Relaxed point defects in Bi2Pt2O7 (Fd-3m)

Each is one defect in a periodic cell, named by the atoms that it adds and removes. Nearby atoms may have rearranged, and its site needn't be the most stable one. Unless it was free, the lattice is the bulk crystal's, which may come from another functional.

Bi in place of one O atom (Bi17O55Pt16, charge -1), loosely relaxed in r2SCAN:
88
Lattice="0 10.4234 0 -10.4234 0 0 0 0 10.4234" pbc="T T T"
Bi -5.253 5.121 0.071
O -6.369 8.988 0.748
O -1.248 3.902 0.862
O -9.237 1.307 1.3
Bi -6.43 1.312 1.289
O -1.684 1.302 1.301
O -3.793 3.519 1.344
O -9.09 4.432 1.281
O -6.925 6.515 1.301
O -4.023 6.513 1.292
O -0.847 6.518 1.3
O -9.089 8.606 1.315
O -3.789 9.51 1.259
O -1.241 9.131 1.749
O -6.368 4.041 1.864
Bi -5.25 7.896 2.532
Bi -0.046 2.618 2.627
Pt -7.778 5.246 2.641
Pt -0.019 7.758 2.624
Pt -2.545 10.419 2.608
Pt -5.045 2.734 2.74
Bi -2.631 5.27 2.661
Bi -8.31 10.217 2.811
O -3.791 1.344 3.516
O -9.147 6.471 3.484
O -6.656 9.192 3.832
O -1.243 0.855 3.897
O -8.639 3.925 3.922
O -1.339 3.922 3.922
O -6.468 6.099 3.937
O -1.313 6.922 3.916
O -3.424 9.139 3.888
O -6.373 1.851 4.036
O -4.085 4.091 4.09
O -9.723 8.864 4.162
O -9.091 1.287 4.422
O -3.92 6.595 4.358
Bi -5.25 0.069 5.13
Pt -7.776 2.643 5.243
Bi -10.402 5.213 5.207
Bi -7.753 7.779 5.245
Pt -2.596 7.826 5.199
Bi -2.632 2.666 5.276
Pt -5.145 5.268 5.269
Pt -0.021 10.401 5.269
O -6.464 3.934 6.105
O -1.314 9.109 6.105
O -3.921 8.666 6.431
O -6.927 1.3 6.51
O -4.024 1.309 6.514
O -0.848 1.303 6.51
O -9.148 3.49 6.466
O -9.107 6.524 6.503
O -6.134 6.513 6.514
O -1.755 6.512 6.512
O -3.915 4.361 6.591
O -9.15 9.542 6.559
O -1.316 3.915 6.924
O -6.467 9.089 6.925
Pt -0.022 2.625 7.753
Pt -2.596 5.197 7.828
Bi -7.756 5.254 7.771
Bi -10.403 7.819 7.814
Pt -5.145 7.759 7.759
Pt -7.777 10.383 7.781
Bi -2.63 10.366 7.756
Bi -5.255 2.529 7.904
O -9.088 1.323 8.595
O -3.917 6.433 8.662
O -9.733 4.163 8.863
O -4.081 8.934 8.934
O -6.362 0.734 8.981
O -1.247 1.742 9.126
O -3.427 3.885 9.141
O -1.317 6.102 9.111
O -6.466 6.919 9.09
O -8.639 9.104 9.103
O -1.337 9.108 9.107
O -6.678 3.843 9.182
O -3.79 1.259 9.507
O -9.148 6.56 9.535
Bi -8.332 2.823 10.207
Pt -5.04 10.285 10.289
Pt -2.544 2.607 10.42
Pt -0.024 5.274 10.401
Pt -7.776 7.783 10.383
Bi -2.63 7.751 10.361
Bi -0.043 10.401 10.408

Bi in place of one Pt atom (Bi17O56Pt15, charge +1), loosely relaxed in r2SCAN:
88
Lattice="0 10.4234 0 -10.4234 0 0 0 0 10.4234" pbc="T T T"
Pt -5.21 0.002 0.002
Bi -7.819 2.605 0.002
Pt -2.605 2.601 0.002
Pt -10.422 5.214 0.001
Pt -7.823 7.819 0
O -1.311 3.916 0.856
O -6.507 9.111 0.856
O -9.118 1.306 1.305
O -6.093 1.293 1.284
O -1.738 1.301 1.299
O -3.92 3.456 1.282
O -9.131 4.331 1.284
O -6.967 6.505 1.281
O -3.907 6.517 1.298
O -0.857 6.505 1.312
O -9.123 8.685 1.299
O -3.919 9.567 1.312
O -6.52 3.907 1.743
O -1.303 9.123 1.747
Bi -7.819 0.003 2.605
Pt -2.606 0.003 2.601
Bi -10.421 2.605 2.605
Pt -5.217 2.575 2.573
Pt -7.852 5.214 2.573
Bi -2.551 5.212 2.55
Pt 0 7.82 2.6
Bi -5.212 7.872 2.551
O -3.924 1.279 3.447
O -9.147 6.502 3.449
O -6.588 6.094 3.849
O -1.312 0.852 3.916
O -6.522 1.736 3.903
O -4.33 3.833 3.85
O -8.687 3.903 3.903
O -1.307 3.909 3.909
O -1.281 6.972 3.92
O -9.572 9.111 3.916
O -6.515 9.118 3.909
O -3.451 9.144 3.921
O -9.132 1.29 4.325
O -3.843 6.582 4.32
Pt -10.421 0.002 5.213
Bi -5.212 0 5.208
Pt -7.851 2.573 5.213
Bi -2.553 2.555 5.211
Bi -5.211 5.212 5.211
Bi -0.002 5.212 5.208
Pt -2.578 7.846 5.214
Bi -7.868 7.873 5.21
O -6.584 3.844 6.1
O -1.292 9.133 6.093
O -6.967 1.281 6.503
O -3.907 1.305 6.513
O -0.856 1.312 6.506
O -9.142 3.456 6.502
O -9.116 6.515 6.512
O -1.732 6.52 6.52
O -3.903 8.691 6.52
O -9.11 9.568 6.505
O -3.833 4.328 6.569
O -6.096 6.589 6.572
O -1.277 3.922 6.976
O -6.5 9.145 6.976
Pt -7.821 0.001 7.818
Pt -10.421 2.601 7.818
Pt -2.575 5.213 7.846
Pt -5.208 7.847 7.847
Bi -0.004 7.819 7.822
Bi -2.602 10.417 7.817
Bi -5.213 2.55 7.875
Bi -7.871 5.206 7.871
O -9.121 1.301 8.677
O -3.905 6.517 8.681
O -6.504 0.852 9.11
O -1.301 1.743 9.123
O -9.572 3.919 9.11
O -6.517 3.904 9.123
O -3.453 3.918 9.141
O -1.292 6.09 9.138
O -6.504 6.97 9.142
O -8.681 9.123 9.123
O -4.334 9.131 9.138
O -1.306 9.117 9.118
O -3.917 1.312 9.561
O -9.113 6.508 9.562
Bi -0.002 -0.001 10.421
Bi -5.214 5.212 10.42
Bi -2.603 7.823 10.419

Pt in place of one O atom (Bi16O55Pt17, charge +2), loosely relaxed in r2SCAN:
88
Lattice="0 10.4234 0 -10.4234 0 0 0 0 10.4234" pbc="T T T"
Bi -7.817 2.606 0.004
Pt -2.615 2.593 0.015
Pt -7.831 7.808 0.015
Bi -2.555 7.868 0.091
O -1.274 3.906 0.851
O -6.518 9.15 0.851
O -5.982 1.376 1.23
O -9.047 4.442 1.229
O -1.837 1.282 1.333
O -3.893 3.496 1.301
O -6.927 6.53 1.301
O -3.907 6.516 1.31
O -0.878 6.485 1.293
O -9.14 8.588 1.334
O -3.938 9.545 1.293
O -6.506 3.917 1.716
O -1.428 8.996 1.839
Pt -10.059 0.367 2.224
Bi -7.534 0.155 2.45
Bi -10.268 2.891 2.449
Pt -5.188 2.645 2.602
Pt -7.778 5.236 2.602
Bi -2.644 5.197 2.638
Pt -0.035 7.733 2.641
Bi -5.226 7.78 2.638
Pt -2.691 10.388 2.641
O -3.94 1.312 3.484
O -9.111 6.484 3.484
O -1.191 3.78 3.795
O -6.643 9.232 3.795
O -6.52 1.755 3.879
O -8.668 3.904 3.879
O -4.347 3.919 3.913
O -6.504 6.076 3.913
O -1.34 6.887 3.945
O -3.536 9.083 3.945
O -1.43 0.768 4.035
O -9.655 8.993 4.036
O -3.919 6.505 4.349
O -9.144 1.277 4.437
Bi -2.557 2.513 5.162
Pt -7.831 2.592 5.22
Pt -5.214 5.21 5.225
Bi -0.034 5.196 5.248
Pt -2.626 7.797 5.232
Bi -7.91 7.866 5.162
Bi -5.227 10.39 5.248
Pt -0.034 10.389 5.294
O -6.51 3.914 6.082
O -1.339 9.085 6.14
O -6.926 1.304 6.496
O -3.909 1.294 6.514
O -0.877 1.314 6.543
O -9.12 3.497 6.496
O -3.924 4.353 6.529
O -9.129 6.514 6.514
O -6.07 6.5 6.529
O -1.743 6.506 6.524
O -3.918 8.68 6.525
O -9.11 9.547 6.543
O -1.309 3.92 6.952
O -6.503 9.115 6.952
Pt -7.776 0.004 7.791
Pt -10.42 2.648 7.791
Bi -5.18 2.646 7.786
Bi -7.778 5.244 7.786
Pt -2.62 5.21 7.819
Pt -5.213 7.803 7.819
Bi -0.034 7.778 7.83
Bi -2.645 10.389 7.83
O -9.042 1.382 8.582
O -3.923 6.501 8.676
O -6.505 0.89 9.112
O -1.273 1.758 9.125
O -9.534 3.919 9.111
O -3.477 3.914 9.115
O -1.308 6.077 9.11
O -6.509 6.946 9.115
O -4.347 9.116 9.11
O -8.666 9.151 9.125
O -6.635 3.788 9.242
O -1.19 9.233 9.245
O -3.892 1.304 9.534
O -9.119 6.532 9.534
Bi -10.263 0.161 10.123
Pt -5.187 0.004 10.384
Pt -10.42 5.237 10.383
Bi -5.179 5.244 10.383

Pt in place of one O atom (Bi16O55Pt17, charge -2), loosely relaxed in r2SCAN:
88
Lattice="0 10.4234 0 -10.4234 0 0 0 0 10.4234" pbc="T T T"
Pt -2.589 2.59 0.014
Pt 0 5.213 0.02
Bi -5.242 5.121 0.081
O -6.379 8.906 0.714
O -1.264 3.876 0.896
O -3.862 9.503 1.247
O -9.388 1.295 1.307
Pt -6.185 1.342 1.26
O -1.735 1.301 1.302
O -9.064 4.379 1.318
O -6.965 6.523 1.309
O -3.991 6.526 1.27
O -0.838 6.506 1.315
O -9.085 8.659 1.286
O -3.836 3.524 1.382
O -1.281 9.152 1.718
O -6.298 4.196 1.96
Bi -5.239 7.902 2.516
Bi -7.998 0.005 2.597
Pt -2.596 0.01 2.593
Bi -0.068 2.638 2.629
Pt -0.007 7.825 2.592
Pt -7.801 5.274 2.668
Bi -2.636 5.277 2.661
Pt -5.147 2.801 2.808
O -3.862 1.357 3.522
O -9.18 6.515 3.48
O -6.597 9.195 3.828
O -1.281 0.886 3.875
O -1.347 3.97 3.938
O -1.299 6.977 3.906
O -9.609 9.115 3.911
O -3.453 9.142 3.886
O -8.652 3.98 3.981
O -6.508 6.136 3.965
O -6.375 1.89 4.124
O -4.076 4.103 4.117
O -9.083 1.316 4.366
O -3.939 6.596 4.367
Bi -5.238 0.086 5.123
Pt -0.007 0.01 5.201
Bi -10.406 5.229 5.219
Bi -7.78 7.827 5.2
Pt -2.607 7.834 5.193
Pt -7.806 2.652 5.264
Bi -2.623 2.677 5.281
Pt -5.174 5.274 5.277
O -1.299 9.12 6.049
O -6.498 3.935 6.129
O -3.94 8.657 6.431
O -6.965 1.293 6.503
O -3.99 1.33 6.499
O -0.837 1.288 6.521
O -9.164 3.488 6.516
O -9.083 6.523 6.503
O -6.183 6.507 6.518
O -1.768 6.511 6.514
O -9.18 9.545 6.511
O -3.936 4.364 6.595
O -6.509 9.061 6.889
O -1.303 3.895 6.979
Bi -2.636 10.364 7.749
Pt -0.001 2.584 7.815
Bi -7.797 5.202 7.823
Pt -2.607 5.189 7.838
Pt -5.176 7.75 7.753
Bi -10.406 7.807 7.798
Pt -7.801 10.359 7.752
Bi -5.242 2.52 7.904
O -9.063 1.286 8.648
O -3.937 6.433 8.661
O -6.295 0.641 8.828
O -4.076 8.91 8.922
O -8.651 9.045 9.047
O -9.618 3.928 9.1
O -3.453 3.88 9.147
O -1.302 6.048 9.131
O -6.499 6.898 9.092
O -1.346 9.088 9.056
O -1.263 1.707 9.152
O -6.626 3.832 9.191
O -3.835 1.221 9.502
O -9.165 6.51 9.537
Pt -5.146 10.217 10.225
Bi -2.622 7.746 10.349
Bi -8.042 2.615 10.414
Pt -7.808 7.76 10.375
Bi -0.067 10.397 10.386

Pt in place of one O atom (Bi16O55Pt17, charge -4), loosely relaxed in r2SCAN:
88
Lattice="0 10.4234 0 -10.4234 0 0 0 0 10.4234" pbc="T T T"
Bi -5.21 5.123 0.042
Pt -10.389 5.224 0.049
Pt -2.579 2.606 0.068
Bi -0.097 10.415 0.115
O -6.764 9.106 0.723
O -4.223 9.184 0.889
O -1.197 3.995 1.022
O -6.968 6.494 1.246
O -9.21 8.658 1.222
O -9.146 1.293 1.332
O -9.004 4.379 1.256
O -0.831 6.58 1.272
O -1.662 1.394 1.447
O -3.811 3.54 1.427
O -3.963 6.431 1.355
O -1.43 9.111 1.747
Pt -4.98 0.521 1.805
O -6.484 3.842 1.779
Bi -7.627 0.073 2.528
Pt -7.77 5.216 2.611
Bi -2.559 5.206 2.63
Bi -5.236 7.804 2.58
Pt -0.016 7.854 2.598
Pt -2.565 0.096 2.72
Bi -10.41 2.591 2.696
Pt -5.096 2.741 2.791
O -9.108 6.543 3.436
O -3.682 1.546 3.704
O -6.467 6.094 3.889
O -6.647 9.057 3.909
O -3.477 9.121 3.872
O -9.557 9.174 3.89
O -6.458 1.827 3.999
O -1.33 3.888 3.982
O -8.621 3.973 3.984
O -4.166 4.163 4.028
O -1.241 6.988 3.966
O -1.053 1.102 4.085
O -8.96 1.278 4.409
O -3.958 6.634 4.365
Bi -7.921 7.822 5.161
Pt -2.599 7.85 5.186
Bi -5.226 10.403 5.161
Pt -10.322 0.049 5.26
Pt -7.77 2.644 5.262
Bi -2.524 2.621 5.341
Bi -0.006 5.226 5.253
Pt -5.189 5.292 5.258
O -1.267 9.138 6.042
O -6.467 3.941 6.106
O -3.997 8.648 6.359
O -3.999 1.232 6.496
O -6.957 1.283 6.509
O -6.254 6.487 6.497
O -1.77 6.512 6.527
O -9.12 9.427 6.517
O -0.771 1.311 6.589
O -9.111 3.47 6.57
O -3.917 4.397 6.566
O -9.198 6.5 6.589
O -6.506 9.127 6.881
O -1.207 3.981 7.041
Pt -5.229 7.74 7.686
Bi -7.787 5.227 7.807
Bi -0.045 7.831 7.834
Pt -7.864 10.399 7.772
Bi -2.641 10.421 7.843
Bi -5.194 2.537 7.876
Pt -10.405 2.595 7.888
Pt -2.615 5.193 7.857
O -3.996 6.408 8.639
O -9.158 1.266 8.707
O -4.194 8.961 8.778
O -6.651 0.92 9.024
O -3.489 3.85 9.134
O -6.529 6.93 9.078
O -8.753 9.087 9.074
O -1.327 1.706 9.15
O -6.569 3.869 9.151
O -1.327 6.036 9.177
O -1.369 9.134 9.204
O -9.55 3.824 9.254
O -4.019 1.083 9.362
O -9.149 6.464 9.431
Pt -5.415 10.139 10.005
Pt -7.91 7.764 10.349
Bi -7.906 2.624 10.422
Bi -2.643 7.765 10.417

Pt in place of one O atom (Bi16O55Pt17, charge +1, atomic moments summing to 0.9 μB), loosely relaxed in r2SCAN:
88
Lattice="0 10.4234 0 -10.4234 0 0 0 0 10.4234" pbc="T T T"
Bi -7.825 2.598 0.012
Pt -2.618 2.605 0.002
Pt -7.818 7.805 0.002
Bi -2.576 7.847 0.112
O -1.287 3.918 0.836
O -6.506 9.137 0.837
O -5.987 1.404 1.201
O -9.018 4.437 1.2
O -1.822 1.293 1.322
O -3.895 3.5 1.297
O -6.923 6.528 1.297
O -3.947 6.477 1.338
O -0.866 6.494 1.29
O -9.129 8.602 1.322
O -3.93 9.556 1.291
O -6.498 3.925 1.723
O -1.411 9.013 1.824
Pt -10.013 0.414 2.17
Bi -7.499 0.115 2.49
Bi -10.308 2.928 2.489
Pt -5.185 2.648 2.599
Pt -7.775 5.239 2.599
Bi -2.65 5.191 2.647
Bi -5.233 7.774 2.647
Pt -0.023 7.75 2.631
Pt -2.674 10.4 2.631
O -3.931 1.316 3.473
O -9.107 6.493 3.473
O -6.508 1.77 3.892
O -1.282 3.788 3.888
O -8.653 3.916 3.892
O -4.346 3.922 3.913
O -6.501 6.077 3.913
O -1.332 6.902 3.937
O -6.636 9.141 3.888
O -3.522 9.092 3.938
O -1.413 0.785 4.018
O -9.638 9.01 4.019
O -3.913 6.51 4.347
O -9.133 1.288 4.421
Bi -2.577 2.494 5.184
Pt -7.82 2.604 5.222
Pt -5.207 5.216 5.228
Bi -7.928 7.845 5.184
Pt -2.615 7.808 5.222
Bi -0.041 5.191 5.253
Bi -5.233 10.383 5.253
Pt -0.023 10.4 5.276
O -6.5 3.923 6.086
O -1.33 9.093 6.125
O -6.921 1.308 6.498
O -0.865 1.317 6.534
O -9.115 3.502 6.497
O -3.918 4.356 6.523
O -6.067 6.505 6.523
O -1.74 6.511 6.519
O -3.912 8.683 6.519
O -9.106 9.558 6.534
O -3.949 1.267 6.553
O -9.156 6.474 6.553
O -1.309 3.923 6.951
O -6.5 9.115 6.951
Pt -7.771 0.008 7.788
Bi -5.194 2.635 7.8
Pt -10.416 2.652 7.788
Bi -7.788 5.23 7.8
Pt -2.622 5.217 7.813
Pt -5.206 7.801 7.813
Bi -0.042 7.772 7.836
Bi -2.651 10.381 7.836
O -9.01 1.413 8.585
O -3.917 6.506 8.674
O -6.496 0.883 9.103
O -1.286 1.774 9.111
O -9.54 3.928 9.103
O -3.482 3.924 9.105
O -1.308 6.078 9.107
O -6.499 6.942 9.105
O -8.649 9.137 9.111
O -4.345 9.116 9.107
O -6.64 3.783 9.247
O -1.283 9.14 9.237
O -3.894 1.308 9.529
O -9.115 6.53 9.529
Bi -10.301 0.122 10.077
Pt -5.184 0.007 10.38
Pt -10.416 5.24 10.38
Bi -5.194 5.23 10.393

Pt in place of one O atom (Bi16O55Pt17, charge -1, atomic moments summing to 0.9 μB), loosely relaxed in r2SCAN:
88
Lattice="0 10.4234 0 -10.4234 0 0 0 0 10.4234" pbc="T T T"
Pt -2.581 2.595 0.009
Pt -0.004 5.222 0.013
Bi -5.244 5.122 0.074
O -6.403 8.959 0.744
O -1.266 3.885 0.889
O -9.351 1.298 1.305
Pt -6.249 1.342 1.26
O -1.726 1.3 1.303
O -9.074 4.384 1.3
O -6.949 6.517 1.305
O -3.996 6.516 1.274
O -0.837 6.511 1.311
O -9.084 8.657 1.299
O -3.849 9.51 1.251
O -3.831 3.519 1.372
O -1.273 9.146 1.726
O -6.358 4.103 1.9
Bi -5.233 7.896 2.526
Pt -2.585 0.004 2.599
Bi -0.073 2.624 2.632
Pt -0.002 7.815 2.597
Bi -8.028 10.382 2.644
Pt -7.795 5.257 2.652
Bi -2.624 5.279 2.653
Pt -5.121 2.776 2.784
O -3.85 1.352 3.516
O -9.159 6.51 3.474
O -6.594 9.179 3.846
O -1.274 0.878 3.882
O -1.359 3.958 3.938
O -1.292 6.969 3.908
O -9.61 9.097 3.929
O -3.448 9.137 3.889
O -8.65 3.954 3.956
O -6.503 6.111 3.951
O -6.401 1.858 4.068
O -4.127 4.071 4.082
O -9.084 1.304 4.369
O -3.92 6.576 4.366
Bi -5.233 0.076 5.13
Pt -0.003 0.007 5.211
Bi -10.403 5.224 5.21
Bi -7.776 7.815 5.211
Pt -2.597 7.83 5.196
Pt -7.798 2.643 5.253
Bi -2.622 2.67 5.284
Pt -5.173 5.264 5.268
O -6.496 3.932 6.114
O -1.292 9.119 6.058
O -6.949 1.297 6.509
O -3.996 1.327 6.51
O -0.837 1.293 6.515
O -9.152 3.483 6.51
O -9.103 6.527 6.499
O -6.158 6.51 6.516
O -1.756 6.511 6.514
O -3.92 8.659 6.45
O -9.159 9.551 6.516
O -3.917 4.367 6.576
O -6.504 9.074 6.914
O -1.3 3.898 6.97
Bi -2.624 10.372 7.747
Pt -0.004 2.591 7.805
Bi -7.785 5.222 7.802
Pt -2.597 5.191 7.836
Bi -10.405 7.815 7.802
Pt -5.175 7.758 7.763
Pt -7.795 10.374 7.769
Bi -5.244 2.527 7.904
O -9.074 1.303 8.642
O -3.918 6.45 8.658
O -6.358 0.701 8.923
O -4.127 8.945 8.955
O -1.265 1.714 9.142
O -9.629 3.946 9.081
O -3.45 3.884 9.143
O -1.3 6.058 9.128
O -6.496 6.911 9.094
O -8.651 9.071 9.072
O -1.359 9.088 9.069
O -6.639 3.85 9.174
O -3.831 1.231 9.507
O -9.153 6.516 9.542
Pt -5.12 10.242 10.251
Bi -8.089 2.67 10.357
Bi -2.622 7.743 10.357
Pt -7.799 7.772 10.383
Bi -0.072 10.394 10.402

Pt in place of one O atom (Bi16O55Pt17, charge -3, atomic moments summing to 0.9 μB), loosely relaxed in r2SCAN:
88
Lattice="0 10.4234 0 -10.4234 0 0 0 0 10.4234" pbc="T T T"
Bi -5.208 5.138 0.042
Pt -10.396 5.218 0.047
Pt -2.581 2.603 0.064
Bi -0.085 10.408 0.109
O -6.728 9.095 0.703
O -4.183 9.215 0.912
O -1.196 4.001 1.041
O -6.969 6.494 1.247
O -9.188 8.655 1.23
O -9.123 1.291 1.321
O -9.016 4.384 1.268
O -0.828 6.587 1.26
O -1.647 1.379 1.427
O -3.826 3.555 1.427
O -3.959 6.445 1.364
O -1.394 9.099 1.741
Pt -5.005 0.555 1.817
O -6.493 3.884 1.787
Bi -7.629 0.062 2.531
Pt -7.777 5.223 2.61
Bi -2.557 5.207 2.629
Bi -5.222 7.802 2.598
Pt -0.01 7.848 2.592
Pt -2.551 0.076 2.701
Bi -10.403 2.58 2.7
Pt -5.117 2.776 2.8
O -9.113 6.536 3.429
O -3.732 1.513 3.663
O -6.475 6.092 3.887
O -6.626 9.069 3.936
O -3.474 9.122 3.87
O -9.565 9.157 3.899
O -6.46 1.836 4.003
O -1.316 3.892 3.97
O -8.625 3.973 3.982
O -4.165 4.164 4.032
O -1.241 6.989 3.958
O -1.067 1.11 4.093
O -8.967 1.278 4.407
O -3.964 6.635 4.366
Bi -7.925 7.829 5.164
Pt -2.602 7.849 5.185
Bi -5.221 10.402 5.192
Pt -10.331 0.051 5.261
Pt -7.776 2.643 5.262
Bi -2.524 2.614 5.315
Bi -0.012 5.223 5.258
Pt -5.193 5.289 5.259
O -1.269 9.136 6.044
O -6.47 3.936 6.106
O -3.998 8.641 6.368
O -3.971 1.246 6.503
O -6.959 1.284 6.514
O -6.259 6.484 6.493
O -1.77 6.506 6.521
O -9.116 9.437 6.52
O -0.778 1.307 6.585
O -9.12 3.469 6.567
O -3.928 4.399 6.569
O -9.194 6.503 6.592
O -6.515 9.126 6.895
O -1.231 3.956 7.038
Pt -5.242 7.736 7.687
Bi -7.785 5.225 7.8
Pt -2.621 5.191 7.85
Bi -0.045 7.83 7.83
Pt -7.858 10.396 7.78
Bi -2.63 10.417 7.84
Bi -5.2 2.547 7.866
Pt -10.409 2.587 7.88
O -3.994 6.427 8.62
O -9.148 1.255 8.688
O -4.247 8.977 8.78
O -6.641 0.911 9.033
O -1.327 1.704 9.144
O -3.486 3.857 9.139
O -6.538 6.924 9.069
O -8.744 9.075 9.068
O -6.554 3.873 9.159
O -1.324 6.024 9.17
O -1.376 9.128 9.215
O -9.559 3.81 9.257
O -4.015 1.077 9.353
O -9.158 6.452 9.452
Pt -5.383 10.152 10.026
Pt -7.901 7.758 10.348
Bi -7.915 2.638 10.412
Bi -2.643 7.758 10.417

Pt in place of one Bi atom (Bi15O56Pt17, charge +1), loosely relaxed in r2SCAN:
88
Lattice="0 10.4234 0 -10.4234 0 0 0 0 10.4234" pbc="T T T"
Bi -5.276 5.15 0.045
Pt -0.209 10.216 0.822
O -1.274 3.88 0.853
O -6.546 9.152 0.853
O -9.307 1.117 1.066
O -1.701 1.194 1.247
O -9.232 8.724 1.247
O -6.06 1.307 1.297
O -3.865 3.45 1.307
O -9.119 4.365 1.297
O -3.924 6.502 1.305
O -0.888 6.473 1.314
O -6.976 6.56 1.307
O -3.952 9.538 1.314
O -6.468 3.958 1.754
O -1.473 8.953 1.823
Bi -7.708 0.113 2.61
Pt -5.199 2.619 2.596
Bi -10.312 2.716 2.609
Pt -7.808 5.227 2.596
Bi -2.626 5.172 2.607
Bi -5.254 7.8 2.608
Pt -0.025 7.76 2.63
Pt -2.666 10.401 2.63
O -3.899 1.321 3.465
O -9.106 6.526 3.466
O -1.331 0.838 3.907
O -6.524 1.759 3.874
O -8.667 3.902 3.874
O -4.344 3.918 3.9
O -1.229 3.868 3.907
O -6.508 6.081 3.9
O -1.294 6.917 3.943
O -9.588 9.094 3.907
O -3.509 9.132 3.943
O -6.557 9.196 3.908
O -9.111 1.314 4.328
O -3.908 6.518 4.339
Bi -2.565 2.541 5.202
Pt -7.805 2.62 5.197
Pt -5.209 5.217 5.203
Pt -2.611 7.815 5.223
Bi -7.884 7.86 5.203
Pt -0.007 10.418 5.191
Bi -0.07 5.278 5.313
Bi -5.148 10.355 5.313
O -6.508 3.917 6.064
O -1.297 9.129 6.068
O -6.915 1.334 6.494
O -0.842 1.317 6.49
O -9.091 3.51 6.494
O -3.922 4.342 6.511
O -6.084 6.504 6.511
O -1.767 6.493 6.498
O -3.933 8.659 6.498
O -9.109 9.583 6.49
O -3.755 1.2 6.648
O -9.226 6.671 6.648
O -1.31 3.921 6.935
O -6.505 9.116 6.936
Pt -7.79 0.025 7.768
Pt -10.402 2.636 7.768
Bi -5.176 2.616 7.788
Bi -7.811 5.249 7.789
Pt -2.622 5.204 7.808
Pt -5.222 7.803 7.808
Bi -2.424 0.075 8.002
Bi -10.351 8.002 8.001
O -9.029 1.397 8.572
O -3.948 6.477 8.661
O -1.33 1.798 9.023
O -8.628 9.097 9.024
O -6.491 0.867 9.09
O -6.585 3.84 9.102
O -9.559 3.935 9.09
O -3.466 3.902 9.144
O -1.318 6.067 9.116
O -6.524 6.96 9.144
O -4.359 9.108 9.116
O -3.863 1.27 9.542
O -9.156 6.562 9.542
O -1.096 9.333 9.691
Bi -7.939 2.486 10.216
Bi -2.673 7.753 10.336
Pt -2.566 2.586 10.39
Pt -0.008 5.218 10.417
Pt -7.84 7.86 10.391
Pt -5.208 10.418 10.417

Pt in place of one Bi atom (Bi15O56Pt17, charge -1), relaxed in r2SCAN:
88
Lattice="0 10.4234 0 -10.4234 0 0 0 0 10.4234" pbc="T T T"
Pt -2.606 2.606 0
Bi -2.521 7.887 0.046
O -1.307 3.909 0.865
O -6.518 9.118 0.863
O -9.279 1.144 1.144
O -6.083 1.303 1.298
O -1.752 1.295 1.296
O -3.918 3.479 1.306
O -9.121 4.342 1.297
O -6.947 6.508 1.306
O -0.861 6.516 1.303
O -3.867 6.552 1.271
O -9.148 8.684 1.273
O -3.913 9.564 1.309
O -6.522 3.903 1.742
O -1.298 9.129 1.754
Bi -0.047 2.531 2.527
Bi -7.892 10.384 2.534
Pt -2.608 0 2.607
Pt -5.225 2.607 2.605
Pt -7.817 5.2 2.604
Bi -2.612 5.209 2.607
Bi -5.21 7.822 2.597
Pt -0.002 7.819 2.604
O -3.916 1.307 3.471
O -9.115 6.511 3.468
O -1.308 0.859 3.909
O -6.52 1.738 3.904
O -8.686 3.91 3.908
O -4.36 3.909 3.908
O -1.284 3.87 3.872
O -6.517 6.065 3.91
O -1.306 6.946 3.917
O -9.564 9.119 3.905
O -6.546 9.141 3.869
O -3.478 9.115 3.916
O -9.122 1.302 4.336
O -3.908 6.514 4.349
Bi -5.213 0.001 5.208
Pt 0.001 0.001 5.211
Pt -7.817 2.608 5.198
Bi -2.602 2.604 5.215
Bi -10.42 5.208 5.205
Pt -5.211 5.213 5.212
Bi -7.813 7.813 5.206
Pt -2.607 7.815 5.224
O -6.515 3.91 6.07
O -1.302 9.122 6.084
O -6.945 1.309 6.503
O -3.873 1.277 6.545
O -0.861 1.306 6.515
O -9.117 3.477 6.505
O -3.907 4.356 6.51
O -9.137 6.542 6.536
O -6.067 6.516 6.511
O -1.737 6.518 6.516
O -3.903 8.687 6.517
O -9.116 9.562 6.511
O -6.505 9.118 6.949
O -1.306 3.915 6.952
Pt -7.817 0.001 7.813
Bi -5.211 2.603 7.817
Pt 0.001 2.603 7.818
Bi -7.82 5.209 7.816
Pt -2.608 5.224 7.813
Pt -5.197 7.816 7.814
Bi -2.539 0.034 7.889
Bi -10.379 7.888 7.88
O -9.134 1.286 8.669
O -3.908 6.515 8.679
O -6.513 0.86 9.113
O -1.279 1.739 9.146
O -9.563 3.908 9.116
O -6.547 3.872 9.145
O -3.476 3.915 9.113
O -1.305 6.081 9.124
O -6.505 6.947 9.115
O -8.673 9.131 9.127
O -4.343 9.123 9.121
O -1.133 9.274 9.265
O -3.908 1.307 9.557
O -9.116 6.515 9.554
Pt -10.416 0 10.413
Pt -5.212 0.001 10.422
Bi -7.888 2.535 10.385
Bi -5.208 5.217 10.415
Pt 0 5.212 10.421
Pt -7.819 7.818 10.42
